Relaxed structures: amorphous SiO2/HfO2 with an oxide layer of 50% Po and 50% Y

Each slab has the added oxide between SiO2 below and HfO2 above. Learned potentials melted, quenched and relaxed it. DFT then relaxed only its middle, for up to 12 steps.

A slab (Hf24O110Po4Si24Y4), relaxed in r2SCAN:
166
Lattice="10.5 0 0 0 10.5 0 0 0 29" pbc="T T F"
O 6.88 1.986 5.088
O 9.453 3.037 5.078
O 0.9 5.006 5.182
O 8.8 5.603 5.303
O 7.811 8.13 5.323
O 8.746 0.333 5.461
O 3.539 5.602 5.479
O 6.226 5.941 5.582
O 4.389 0.881 5.741
Si 8.409 1.913 5.664
Si 9.922 4.499 5.698
O 1.839 7.519 5.692
O 4.967 3.49 5.787
Si 2.026 5.938 5.945
Si 7.684 6.596 5.925
Si 5.539 1.998 6.011
O 10.185 8.838 6.011
O 2.057 10.131 5.993
Si 4.941 5.082 6.098
Si 8.664 9.329 6.072
Si 1.22 8.806 6.435
Si 3.386 0.126 6.782
O 8.416 2.32 7.235
O 10.035 4.465 7.327
O 1.813 5.718 7.546
O 7.998 6.759 7.539
O 3.985 9.291 7.468
O 5.978 1.661 7.557
O 8.048 9.364 7.592
O 4.933 5.23 7.701
O 3.024 1.074 8.026
O 1.68 3.224 8.124
O 1.264 8.725 8.056
Si 0.859 4.606 8.241
O 5.887 7.891 8.25
Si 7.259 2.281 8.351
Si 7.469 8.053 8.391
Si 4.512 8.521 8.769
Si 2.836 2.372 8.916
O 6.755 3.706 8.946
Si 5.286 4.394 9.02
O 4.136 3.278 9.142
O 10.266 0.124 9.315
O 3.601 7.328 9.336
O 7.835 1.345 9.539
Si 0.732 9.304 9.477
O 0.525 4.904 9.779
O 7.811 7.955 9.935
O 4.512 9.749 9.895
Si 9.147 0.796 10.325
O 5.151 5.373 10.292
O 10.364 8.203 10.306
O 2.827 1.594 10.375
O 1.969 9.63 10.46
Si 3.938 6.414 10.627
Si 3.317 0.004 10.734
Si 8.92 8.386 11.017
O 2.643 5.625 11.094
O 9.803 1.946 11.215
Si 1.149 4.991 11.303
O 8.67 10.023 11.283
O 4.496 7.409 11.779
O 1.436 3.541 11.983
O 3.642 0.226 12.277
O 0.195 5.802 12.263
O 8.61 7.761 12.44
Y 3.365 2.449 12.711
O 5.643 3.081 13.122
Po 10.091 2.612 13.17
O 1.315 1.302 13.341
O 8.067 1.688 13.395
O 8.227 4.251 13.494
Po 5.168 6.798 13.581
Y 7.981 9.706 13.657
Si 7.127 3.034 13.788
Po 1.631 9.811 13.761
Y 9.453 6.27 13.922
O 6.059 8.554 14.018
O 3.742 4.824 14.052
O 10.131 9.812 14.088
O 3.548 7.446 14.478
O 3.598 1.958 14.774
O 0.724 7.246 14.83
O 0.786 4.418 15.094
Hf 2.315 5.916 15.213
O 8.607 7.985 15.277
O 7.133 0.103 15.438
O 6.721 3.073 15.387
Hf 4.622 3.424 15.427
O 9.633 2.551 15.733
O 1.678 9.88 15.736
Hf 10.22 8.754 16.111
O 4.293 10.091 16.128
Si 0.498 3.257 16.25
Po 6.033 9.22 16.39
O 3.235 4.574 16.544
O 1.625 2.165 16.558
Y 7.923 1.657 16.943
Hf 3.053 0.908 17.024
O 2.339 6.81 17.016
O 4.648 2.389 17.153
O 9.534 10.291 17.227
O 0.43 4.026 17.721
O 0.116 7.658 17.792
O 6.529 10.488 17.947
O 6.324 6.383 17.998
O 6.843 3.651 18.14
O 1.663 10.223 18.204
Hf 2.283 5.077 18.369
Hf 2.256 8.278 18.415
O 4.242 8.758 18.629
Si 7.116 5.141 18.729
O 9.105 1.823 18.852
O 3.901 1.045 18.982
Hf 10.258 0.043 19.136
Hf 5.056 2.856 19.1
O 8.662 5.439 19.156
O 3.465 3.929 19.299
O 3.159 6.607 19.379
Hf 10.234 3.31 19.607
Hf 5.105 6.991 19.577
Hf 9.843 7.216 19.628
O 9.053 8.945 19.649
Hf 5.357 10.304 19.599
O 0.85 1.739 20.001
O 0.846 5.12 19.957
O 6.255 1.564 20.094
O 6.128 5.135 20.069
O 1.092 8.395 20.051
O 6.25 8.526 20.132
O 5.011 3.36 21.708
O 10.26 3.355 21.7
O 5.011 6.86 21.707
O 10.259 6.858 21.7
O 5.012 10.362 21.707
O 10.261 10.36 21.704
O 2.291 3.361 21.895
O 7.54 3.362 21.901
O 2.29 6.859 21.9
O 7.54 6.863 21.907
O 2.292 10.359 21.898
O 7.542 10.364 21.902
Hf 1.177 1.609 22.181
Hf 6.426 1.613 22.191
Hf 1.178 5.108 22.182
Hf 6.428 5.112 22.192
Hf 1.178 8.609 22.183
Hf 6.429 8.613 22.19
Hf 3.762 3.359 23.291
Hf 9.016 3.359 23.288
Hf 3.765 6.859 23.292
Hf 9.018 6.86 23.291
Hf 3.764 10.359 23.29
Hf 9.015 10.362 23.29
O 2.619 1.612 23.707
O 5.062 1.609 23.667
O 7.871 1.613 23.715
O 10.314 1.61 23.66
O 2.619 5.109 23.712
O 5.062 5.111 23.666
O 7.873 5.111 23.718
O 10.314 5.108 23.657
O 2.62 8.61 23.713
O 5.062 8.609 23.663
O 7.872 8.616 23.717
O 10.314 8.605 23.659

A slab (Hf24O110Po4Si24Y4), relaxed in r2SCAN:
166
Lattice="10.5 0 0 0 10.5 0 0 0 30" pbc="T T F"
O 8.882 0.385 5.262
O 0.942 1.291 5.355
O 3.593 0.827 5.489
O 0.524 9.231 5.484
O 6.196 0.616 5.574
O 0.556 6.672 5.716
Si 10.387 0.167 5.842
O 2.601 3.229 5.997
Si 7.65 1.052 6.108
Si 2.325 1.642 6.098
O 7.774 2.646 6.055
O 9.667 4.363 6.213
O 2.803 8.039 6.221
Si 1.197 8.036 6.337
O 5.389 7.23 6.404
Si 4.857 0.524 6.473
O 7.023 5.058 6.478
Si 8.195 3.984 6.834
O 4.294 5.002 6.809
Si 0.125 5.529 6.783
Si 5.708 5.776 7.066
Si 4.173 8.086 7.081
Si 2.924 4.26 7.212
O 4.696 9.592 7.174
O 1.544 5.079 7.443
O 10.269 0.291 7.452
O 7.701 0.554 7.66
O 2.305 1.253 7.701
O 4.858 1.587 7.73
O 9.619 6.216 7.876
O 0.794 8.129 7.934
O 8.339 3.732 8.431
O 8.791 8.791 8.356
Si 8.999 10.402 8.362
Si 3.509 1.893 8.608
O 3.242 3.494 8.617
O 3.883 7.493 8.575
Si 9.894 7.629 8.613
O 5.988 5.991 8.653
Si 4.982 6.922 9.636
O 0.102 3.379 9.827
O 9.226 0.352 9.904
O 3.697 0.911 9.876
Si 8.989 3.608 9.883
O 9.991 7.46 10.217
O 5.577 8.284 10.391
O 6.692 0.179 10.571
O 8.111 2.497 10.7
O 8.682 4.934 10.712
O 4.205 6.081 10.742
Si 8.091 0.918 10.924
O 2.289 8.918 10.94
Si 1.123 3.636 11.107
O 2.46 2.738 11.226
O 1.685 5.122 11.301
Si 5.852 9.534 11.376
Po 2.642 0.265 11.486
Si 9.24 7.489 11.647
O 7.722 6.908 11.734
O 6.227 4.508 11.837
Si 7.605 5.285 11.878
Y 2.498 6.964 11.898
O 4.553 10.24 12.143
Y 4.11 4.175 12.163
O 0.115 3.173 12.325
O 9.264 8.974 12.264
O 8.328 0.731 12.545
O 10.133 6.614 12.649
O 6.709 9.165 12.699
Si 8.155 9.707 13.213
O 8.238 4.845 13.346
O 4.803 2.45 13.431
O 3.783 5.958 13.487
Po 7.631 3.024 13.939
Si 0.409 3.4 13.897
O 1.403 7.678 13.937
O 2.753 10.022 14.018
O 0.74 4.982 14.149
Si 0.216 6.504 14.149
Hf 4.437 0.807 14.373
O 1.765 2.677 14.375
O 9.574 2.785 14.655
O 8.384 9.563 14.777
Si 2.06 8.86 14.92
O 6.095 0.237 15.082
O 6.146 7.477 15.341
Hf 4.483 6.388 15.392
O 9.998 6.793 15.542
O 7.114 3.727 15.69
O 3.229 7.999 15.66
O 4.026 4.48 16.033
O 1.02 9.388 16.012
O 3.748 1.465 16.162
Hf 2.428 3.2 16.242
Hf 6.823 9.1 16.192
Po 10.159 0.391 16.77
O 1.298 4.683 16.795
O 0.925 1.845 16.954
Hf 0.081 6.044 17.307
O 4.612 6.621 17.428
O 5.234 9.69 17.427
Hf 7.559 3.418 17.607
O 8.106 8.876 17.73
O 9.219 4.659 17.848
O 8.617 1.722 17.861
Y 3.464 8.32 17.933
O 5.743 2.694 17.985
Po 4.342 1.077 18.145
O 1.677 7.007 18.231
O 2.991 3.059 18.255
Y 4.646 4.705 18.323
O 2.511 10.354 18.277
O 6.82 5.028 18.652
O 10.221 10.32 18.792
O 9.8 6.889 19.097
Hf 8.531 5.344 19.714
Hf 8.83 8.666 19.653
Hf 9.034 1.504 19.868
O 8.026 3.256 20.03
Hf 1.915 3.391 20
O 3.247 5.073 20.047
Hf 1.621 10.375 20.042
O 0.556 4.922 20.11
O 2.996 8.507 20.12
O 3.121 1.522 20.213
O 0.528 1.789 20.232
Hf 1.337 6.906 20.19
O 7.549 7.071 20.245
O 7.788 10.422 20.213
O 0.395 8.696 20.5
O 5.122 3.362 21.313
O 5.071 10.356 21.348
O 5.036 6.868 21.408
O 8.453 5.127 21.811
O 8.486 1.641 21.892
O 2.618 3.378 21.947
Hf 4.077 8.613 21.927
O 8.506 8.66 21.868
Hf 4.129 1.602 21.974
Hf 4.113 5.132 21.95
O 2.53 6.793 21.955
O 2.564 10.324 21.967
Hf 7.001 3.369 22.222
Hf 7.001 6.873 22.222
Hf 7.001 10.37 22.225
O 6.111 1.62 22.847
O 6.113 5.12 22.84
O 6.111 8.62 22.849
O 0.086 3.36 22.878
O 0.086 6.866 22.881
O 0.085 10.364 22.89
Hf 9.523 1.618 23.595
Hf 9.525 5.119 23.582
Hf 9.523 8.618 23.59
O 3.164 1.616 23.768
Hf 1.837 3.365 23.815
O 3.166 5.12 23.767
Hf 1.838 6.867 23.817
O 3.168 8.618 23.778
Hf 1.838 10.364 23.82
O 8.309 3.368 23.941
O 8.307 6.862 23.937
O 8.307 10.364 23.948
O 0.798 1.619 24.664
O 0.798 5.113 24.654
O 0.797 8.613 24.662

A slab (Hf24O110Po4Si24Y4), relaxed in r2SCAN:
166
Lattice="10.5 0 0 0 10.5 0 0 0 30" pbc="T T F"
O 8.595 2.858 5.497
O 0.786 3.398 5.673
O 10.207 0.818 5.761
O 5.875 2.416 5.818
O 2.65 5.409 5.836
O 3.262 2.797 5.972
O 3.583 8.041 6.045
O 1.741 9.798 6.037
Si 10.053 2.413 6.099
O 4.184 0.282 6.257
Si 7.246 3.088 6.398
Si 2.167 3.931 6.377
Si 4.482 1.883 6.502
O 9.866 8.601 6.455
O 5.073 6.066 6.609
Si 3.532 6.531 6.649
O 7.477 7.368 6.647
Si 3.209 9.513 6.633
Si 0.245 10.005 6.571
O 7.181 4.684 6.681
Si 6.567 6.095 7.184
Si 8.673 8.107 7.479
O 10.048 2.59 7.709
O 7.49 2.323 7.807
O 2.063 4.099 8.011
O 4.572 2.184 8.092
O 2.935 6.519 8.17
O 3.147 9.309 8.235
O 0.291 10.341 8.162
O 8.343 9.506 8.274
Si 8.811 2.454 8.729
O 8.938 7.068 8.749
O 6.499 6.269 8.805
Si 2.335 5.307 9.082
Si 9.527 10.202 9.171
Si 4.827 1.678 9.62
O 8.889 3.775 9.633
O 9.012 1.151 9.654
O 4.728 0.066 9.794
Si 7.674 6.807 9.785
Si 3.427 9.571 9.837
O 1.039 5.661 9.979
O 3.53 4.922 10.106
O 6.242 2.144 10.275
O 9.901 9.264 10.403
O 7.285 8.19 10.524
O 3.715 2.338 10.585
O 3.686 8.219 10.716
O 2.3 10.408 10.689
O 7.832 5.675 10.965
Si 8.637 4.251 11.135
Si 3.396 3.757 11.258
Si 1.011 5.124 11.53
O 1.796 3.708 11.61
O 7.277 0.219 11.683
Si 6.82 1.815 11.773
O 9.969 4.783 11.922
Si 7.291 9.092 11.88
O 7.933 3.045 11.971
Si 10.102 9.488 11.991
O 0.117 0.554 12.187
Si 1.681 10.461 12.197
O 4.253 4.281 12.489
O 1.755 6.206 12.503
Po 3.727 7.063 12.478
O 1.061 8.917 12.47
O 8.769 8.834 12.633
O 6.104 8.552 12.793
O 5.785 1.88 12.997
O 2.646 0.593 13.3
O 3.464 8.333 13.939
Po 8.24 6.348 13.964
Y 5.3 10.3 14.027
Y 4.591 3.272 14.389
O 2.397 2.876 14.645
O 6.582 5.339 14.569
O 7.352 0.128 14.794
O 9.492 5.067 14.787
Si 2.559 1.266 14.898
O 4.169 1.236 15.208
O 4.089 5.675 15.204
Po 1.042 4.881 15.31
O 8.349 7.607 15.421
O 1.649 0.376 15.823
O 5.389 9.077 15.786
Si 5.562 5.47 15.889
Po 8.443 1.447 16.199
O 1.265 6.615 16.335
Y 3.611 7.827 16.306
Hf 7.323 9.093 16.287
O 5.613 3.925 16.446
O 9.311 10.206 16.457
O 0.342 3.567 16.564
O 5.88 6.746 16.79
O 6.905 0.622 17.22
Y 0.779 10.396 17.837
O 2.179 8.47 17.902
O 9.43 1.834 18.139
O 7.216 8.629 18.243
O 4.414 1.704 18.434
O 1.628 1.886 18.38
O 1.783 5.085 18.404
O 9.765 5.382 18.405
Hf 0.712 6.93 18.448
O 10.009 8.567 18.413
O 4.403 5.392 18.472
O 4.692 8.772 18.497
Hf 5.479 3.542 18.589
Hf 0.509 3.521 18.657
Hf 5.765 0.132 18.871
O 6.902 4.999 18.934
Hf 5.883 6.932 18.914
O 6.806 2.248 19.317
O 2.041 10.369 19.837
Hf 2.965 1.702 19.922
Hf 3.164 8.737 19.896
Hf 8.639 8.744 19.896
Hf 8.546 1.574 20.001
Hf 3.056 5.216 19.996
Hf 8.575 5.407 19.986
O 2.004 7.037 20.051
O 7.309 10.386 20.102
O 7.369 7.099 20.236
O 1.89 3.478 20.297
O 9.552 3.476 20.317
O 4.474 3.556 20.368
O 9.862 6.993 20.435
O 9.79 10.488 20.397
O 4.502 0.028 20.463
O 4.548 7.003 20.455
O 3.363 1.746 22.09
O 8.613 1.752 22.084
O 3.359 5.25 22.088
O 8.608 5.252 22.085
O 3.361 8.75 22.091
O 8.611 8.743 22.088
O 0.638 1.745 22.286
O 5.89 1.746 22.277
O 0.636 5.246 22.291
O 5.886 5.246 22.278
O 0.638 8.74 22.289
O 5.888 8.747 22.279
Hf 4.772 3.495 22.569
Hf 10.024 3.495 22.572
Hf 4.772 6.996 22.568
Hf 10.022 6.993 22.578
Hf 4.772 10.497 22.572
Hf 10.025 10.493 22.571
Hf 2.109 1.744 23.676
Hf 7.359 1.746 23.668
Hf 2.11 5.244 23.677
Hf 7.356 5.245 23.669
Hf 2.11 8.742 23.678
Hf 7.357 8.745 23.67
O 3.403 3.495 24.042
O 8.651 3.498 24.041
O 3.406 6.996 24.044
O 8.651 6.995 24.049
O 3.403 10.498 24.047
O 8.651 10.499 24.038
O 0.961 3.494 24.102
O 6.209 3.496 24.095
O 0.963 6.993 24.108
O 6.21 6.996 24.093
O 0.961 10.492 24.101
O 6.211 10.496 24.096

A slab (Hf24O110Po4Si24Y4), relaxed in r2SCAN:
166
Lattice="10.5 0 0 0 10.5 0 0 0 29" pbc="T T F"
O 2.804 2.815 5.076
O 8.186 3.61 5.058
O 5.684 2.677 5.224
O 4.209 0.537 5.287
O 9.304 6.249 5.314
O 7.726 0.898 5.441
O 0.268 4.088 5.397
O 0.856 7.983 5.499
Si 4.201 2.12 5.649
Si 7.235 2.443 5.732
Si 9.264 4.665 5.731
O 8.827 8.846 5.74
O 6.186 9.282 5.72
O 3.549 8.567 5.807
Si 1.425 3.113 5.968
Si 9.853 7.605 6.05
Si 4.667 9.713 6.108
Si 7.643 9.903 6.133
O 0.707 1.694 6.362
Si 2.077 8.446 6.482
O 1.689 9.894 7.087
O 4.124 2.274 7.255
O 8.797 4.752 7.285
O 7.365 2.613 7.354
O 1.978 3.761 7.353
Si 0.971 0.713 7.645
O 2.145 7.383 7.715
O 10.065 7.369 7.677
O 4.688 10.034 7.697
O 7.71 10.076 7.744
Si 2.926 2.761 8.222
Si 7.881 3.848 8.272
O 10.11 0.345 8.407
O 1.993 1.491 8.652
Si 0.854 7.152 8.68
Si 8.705 10.315 9.042
O 6.668 4.497 9.135
O 0.68 5.566 9.19
Si 4.825 9.544 9.181
O 9.077 3.625 9.376
O 3.426 3.654 9.413
O 5.991 8.412 9.37
O 3.44 9.018 9.833
Si 10.326 4.422 10.037
O 0.964 8.032 10.02
O 9.093 9.052 10.016
O 5.242 0.325 10.089
O 8.087 0.876 10.111
O 0.742 3.145 10.527
Si 6.247 4.806 10.709
O 5.492 6.268 10.738
Si 6.124 7.726 10.837
Si 3.535 4.015 10.968
Po 2.095 9.958 11.156
O 5.102 3.779 11.261
O 10.015 5.242 11.382
O 7.628 7.505 11.364
O 2.935 5.38 11.463
Si 8.8 8.595 11.583
Si 5.278 10.478 11.667
Si 8.013 0.938 11.761
O 2.848 2.803 11.843
O 7.368 4.694 11.782
Y 1.259 6.613 11.752
O 5.501 8.858 11.892
Si 1.221 2.608 11.98
O 6.421 0.964 12.243
O 3.827 0.343 12.304
O 8.465 9.971 12.349
O 8.816 2.107 12.43
O 2.236 8.538 12.444
O 1.024 1.081 12.477
O 9.829 7.838 12.623
Y 8.929 4.182 13.027
O 0.646 3.457 13.229
Po 4.425 2.32 13.774
O 1.145 6.656 13.961
Si 10.138 7.155 14.184
Po 3.842 7.334 14.211
O 9.171 5.879 14.478
Hf 0.513 1.888 14.701
O 2.62 2.255 14.755
O 5.226 0.901 14.924
O 5.713 7.019 14.962
O 9.232 2.92 15.069
O 0.451 0.026 15.236
O 5.093 3.584 15.262
O 3.517 5.772 15.372
O 9.862 8.198 15.373
O 3.587 8.918 15.368
Hf 5.562 5.494 16.234
O 7.256 4.356 16.294
Si 0.017 9.374 16.283
Y 6.472 2.139 16.485
Y 2.679 3.905 16.487
Po 9.3 4.515 16.484
Hf 4.215 10.436 16.527
O 0.871 2.519 16.617
O 1.272 8.789 17.148
O 4.123 1.859 17.233
O 6.055 10.355 17.216
O 0.986 5.212 17.29
O 9.459 9.941 17.372
O 4.175 4.919 17.638
O 9.131 2.916 17.976
O 6.111 6.379 18.043
O 9.128 6.208 18.267
O 3.902 9.41 18.264
O 6.298 2.731 18.491
Hf 0.705 2.36 18.664
O 1.603 0.538 18.825
O 2.454 3.245 18.769
Hf 2.003 9.137 18.922
Hf 0.538 6.059 18.976
O 2.413 6.993 19.094
Hf 4.347 2.666 19.178
Hf 4.246 6.199 19.234
Hf 5.889 9.742 19.166
Hf 9.117 9.819 19.328
Hf 7.559 6.37 19.443
O 7.622 8.484 19.364
O 7.493 0.562 19.464
Hf 8.016 2.624 19.626
O 0.103 8.234 19.749
O 4.924 0.889 19.921
O 9.924 1.212 19.876
O 0.172 4.327 19.857
O 5.196 7.875 19.928
O 4.861 4.48 19.994
O 7.602 4.51 19.982
O 3.737 2.721 21.514
O 8.988 2.729 21.517
O 3.743 6.227 21.513
O 8.991 6.225 21.519
O 3.741 9.732 21.517
O 8.992 9.725 21.518
O 1.016 2.726 21.713
O 6.266 2.724 21.711
O 1.019 6.224 21.707
O 6.269 6.227 21.715
O 1.018 9.725 21.715
O 6.27 9.726 21.709
Hf 5.152 0.974 22.001
Hf 10.404 0.975 22.002
Hf 5.155 4.475 21.997
Hf 10.402 4.476 22.002
Hf 5.156 7.977 21.999
Hf 10.404 7.974 22.002
Hf 2.49 2.724 23.101
Hf 7.737 2.724 23.101
Hf 2.49 6.224 23.096
Hf 7.741 6.225 23.105
Hf 2.49 9.725 23.103
Hf 7.739 9.725 23.101
O 1.341 0.976 23.529
O 3.783 0.977 23.477
O 6.59 0.975 23.528
O 9.031 0.978 23.472
O 1.343 4.478 23.527
O 3.784 4.474 23.467
O 6.592 4.475 23.526
O 9.034 4.477 23.477
O 1.343 7.972 23.528
O 3.784 7.977 23.469
O 6.593 7.979 23.529
O 9.034 7.975 23.475

A slab (Hf24O110Po4Si24Y4), relaxed in r2SCAN:
166
Lattice="10.5 0 0 0 10.5 0 0 0 29" pbc="T T F"
O 7.322 1.73 5.028
O 6.641 9.567 5.108
O 9.236 10.458 5.136
O 7.77 4.581 5.346
O 7.495 7.1 5.294
O 0.609 8.67 5.253
O 1.306 0.767 5.496
Si 7.697 0.242 5.58
O 10.034 6.24 5.559
O 4.83 7.526 5.695
O 2.22 6.694 5.753
Si 6.352 8.117 5.84
Si 0.179 10.134 5.791
Si 7.357 3.101 5.934
Si 8.454 5.959 5.936
O 3.028 2.708 5.967
O 4.219 4.967 6.056
Si 0.727 7.261 6.053
Si 3.73 6.478 6.32
O 5.844 3.1 6.552
Si 1.938 1.7 6.668
Si 4.263 3.494 6.723
O 8.655 2.882 6.863
O 7.672 0.173 7.214
O 6.643 8.289 7.423
O 0.143 10.117 7.421
O 0.671 2.4 7.469
O 8.443 6.073 7.569
O 0.541 7.594 7.654
O 2.887 0.908 7.755
O 3.634 6.554 7.918
Si 9.725 2.888 8.05
Si 7.491 9.409 8.223
O 3.903 3.24 8.315
Si 0.024 8.908 8.502
O 10.012 4.357 8.685
O 8.915 8.768 8.684
O 5.181 1.092 8.94
Si 3.704 1.72 8.885
Si 8.677 5.257 8.912
O 7.481 4.14 9.214
O 9.126 2.107 9.372
Si 3.833 6.588 9.526
O 6.871 9.857 9.655
O 0.742 9.307 9.854
O 2.731 7.655 9.996
O 3.477 5.133 10.129
Si 6.03 0.608 10.214
Si 7.995 2.942 10.228
O 8.83 6.146 10.244
O 2.989 1.462 10.321
O 5.235 7.023 10.302
O 6.934 1.853 10.73
Si 1.751 8.55 10.861
O 5.027 0.221 11.422
O 8.51 3.83 11.517
Si 3.426 0.527 11.601
Si 3.295 4.848 11.716
Si 8.483 5.488 11.71
O 2.589 9.653 11.651
O 0.819 7.69 11.838
Si 5.559 6.795 11.917
O 1.738 5.181 12.028
O 3.865 3.4 12.091
O 7.01 6.048 12.09
O 4.325 5.865 12.488
O 9.721 5.841 12.695
Si 0.803 6.314 12.726
O 5.435 8.043 12.941
O 3.123 1.168 13.034
Po 9.45 9.881 13.483
O 8.231 1.291 13.649
Si 3.635 2.645 13.551
O 0.279 0.921 13.838
Po 9.591 2.796 14.04
O 2.452 3.504 14.223
O 1.349 6.695 14.158
O 5.017 2.38 14.339
O 7.993 4.15 14.439
O 7.725 9.301 14.388
Po 4.52 7.651 14.842
Y 6.442 0.681 14.996
O 0.043 9.129 15.036
O 6.186 6.908 15.611
O 5.222 9.349 15.571
Po 6.383 4.153 15.675
O 10.031 2.275 15.927
Hf 0.582 7.299 15.961
Y 1.139 0.409 16.131
Hf 1.899 4.078 16.073
O 0.267 5.201 16.067
O 7.051 2.339 16.269
O 8.995 7.319 16.335
O 2.563 2.078 16.419
O 3.227 5.487 16.364
O 2.378 8.535 16.43
Hf 7.468 8.511 16.423
O 7.816 0.006 16.669
O 7.212 4.735 17.372
Hf 8.713 1.703 17.569
O 10.242 0.447 17.894
O 0.47 7.047 17.94
O 4.751 0.282 18.044
Y 9.141 5.624 18.013
O 2.239 0.178 18.058
O 4.709 3.597 18.081
O 2.044 3.868 18.146
Hf 3.542 9.05 18.095
O 4.506 7.204 18.16
Hf 3.396 1.968 18.318
O 9.609 3.471 18.326
Hf 3.637 5.341 18.429
O 6.986 8.494 18.367
O 7.4 1.655 19.119
Y 6.478 3.815 19.516
Hf 6.002 0.306 19.639
O 7.527 5.857 19.573
Hf 6.077 7.193 19.643
O 2.3 8.793 19.607
Hf 0.825 0.161 19.651
Hf 0.652 3.544 19.692
O 2.083 1.961 19.812
O 2.356 5.798 19.81
Hf 1.012 7.253 19.806
O 4.881 1.86 20.117
O 4.977 5.44 20.061
O 10.248 5.44 20.098
O 5.028 9.018 20.125
O 10.136 1.829 20.227
O 10.244 8.978 20.183
O 0.84 0.197 21.816
O 6.089 0.197 21.805
O 0.838 3.695 21.812
O 6.087 3.7 21.805
O 0.84 7.201 21.811
O 6.088 7.196 21.803
O 3.561 0.201 21.998
O 8.814 0.198 22.005
O 3.557 3.698 21.997
O 8.812 3.699 22.005
O 3.562 7.198 22.005
O 8.81 7.201 22
Hf 4.677 1.95 22.285
Hf 9.929 1.949 22.297
Hf 4.675 5.447 22.287
Hf 9.925 5.451 22.29
Hf 4.678 8.95 22.285
Hf 9.929 8.948 22.296
Hf 2.096 0.197 23.396
Hf 7.341 0.196 23.391
Hf 2.091 3.696 23.395
Hf 7.338 3.698 23.392
Hf 2.091 7.198 23.396
Hf 7.338 7.197 23.39
O 0.797 1.949 23.773
O 3.241 1.948 23.814
O 8.486 1.948 23.818
O 6.045 1.951 23.758
O 3.235 5.444 23.816
O 6.041 5.449 23.762
O 0.793 5.452 23.763
O 8.483 5.45 23.814
O 0.799 8.947 23.771
O 6.045 8.949 23.759
O 8.487 8.946 23.818
O 3.241 8.951 23.814
